Relaxed structures: In0.1875Ga0.8125As0.0625Sb0.9375/GaSb on GaSb(001)

Each layer is strained to the substrate's lattice, and an alloy is one quasirandom cell.

A superlattice of the two layers (AsGa44In4Sb47), relaxed in r2SCAN:
96
Lattice="8.6394 0 0 0 8.6394 0 0 0 36.9435" pbc="T T T"
Ga 4.323 4.322 0.746
Ga 8.636 4.322 0.789
In 0.017 8.632 0.811
Ga 4.312 8.633 0.819
Sb 2.184 4.327 2.291
Sb 6.455 4.319 2.302
Sb 6.398 8.632 2.422
Sb 2.249 8.621 2.465
Ga 2.196 2.219 3.877
Ga 6.443 2.191 3.879
Ga 2.196 6.406 3.931
Ga 6.443 6.44 3.891
Sb 0.002 2.26 5.343
Sb 8.62 6.363 5.388
Sb 4.316 2.189 5.452
Sb 4.34 6.441 5.497
In 0.028 0.01 6.957
Ga 4.303 0.015 6.965
Ga 4.401 4.293 7.04
Ga 8.565 4.288 7.03
As 6.471 4.229 8.421
Sb 6.395 0.096 8.533
Sb 2.178 4.316 8.512
Sb 2.252 8.638 8.624
Ga 6.445 2.301 9.988
In 6.445 6.353 9.994
Ga 2.195 2.2 10.092
Ga 2.202 6.438 10.095
Sb 8.615 2.275 11.516
Sb 4.343 2.215 11.634
Sb 0.068 6.379 11.606
Sb 4.261 6.455 11.725
Ga 4.325 0.036 13.174
In 8.624 0.033 13.16
Ga 0.018 4.302 13.2
Ga 4.305 4.309 13.242
Sb 6.489 4.32 14.734
Sb 2.24 0.028 14.79
Sb 6.39 0.006 14.803
Sb 2.152 4.297 14.767
Ga 2.175 2.17 16.328
Ga 6.461 2.182 16.296
Ga 2.174 6.474 16.277
Ga 6.461 6.462 16.291
Sb 8.63 2.157 17.817
Sb 0.001 6.487 17.798
Sb 4.315 6.46 17.834
Sb 4.326 2.183 17.853
Ga 8.638 4.326 19.336
Ga 4.321 8.636 19.344
Ga 8.635 8.637 19.343
Ga 4.318 4.325 19.388
Sb 2.158 -0.001 20.871
Sb 2.146 4.322 20.886
Sb 6.49 4.325 20.886
Sb 6.479 8.636 20.877
Ga 2.153 2.157 22.404
Ga 6.481 2.158 22.404
Ga 2.153 6.484 22.407
Ga 6.481 6.483 22.412
Sb 4.317 2.16 23.93
Sb 8.637 2.158 23.936
Sb 4.316 6.48 23.933
Sb 8.638 6.482 23.939
Ga 4.318 0.001 25.461
Ga 8.638 0.001 25.462
Ga 4.318 4.319 25.462
Ga 8.639 4.319 25.463
Sb 2.156 0 26.989
Sb 6.48 0 26.987
Sb 2.158 4.319 26.992
Sb 6.478 4.319 26.991
Ga 2.155 2.157 28.518
Ga 6.481 2.156 28.517
Ga 2.155 6.482 28.518
Ga 6.481 6.482 28.517
Sb 4.318 2.149 30.038
Sb 4.319 6.488 30.039
Sb 8.637 2.159 30.052
Sb 8.637 6.479 30.053
Ga 4.321 4.318 31.542
Ga -0.001 0 31.582
Ga 4.319 0 31.584
Ga 8.637 4.318 31.585
Sb 6.48 0 33.116
Sb 2.184 4.317 33.084
Sb 6.455 4.316 33.091
Sb 2.158 8.638 33.116
Ga 2.179 2.173 34.631
Ga 6.46 2.169 34.637
Ga 2.179 6.462 34.627
Ga 6.46 6.466 34.629
Sb 0.003 2.239 36.124
Sb 0.001 6.396 36.115
Sb 4.316 2.142 36.197
Sb 4.318 6.493 36.188
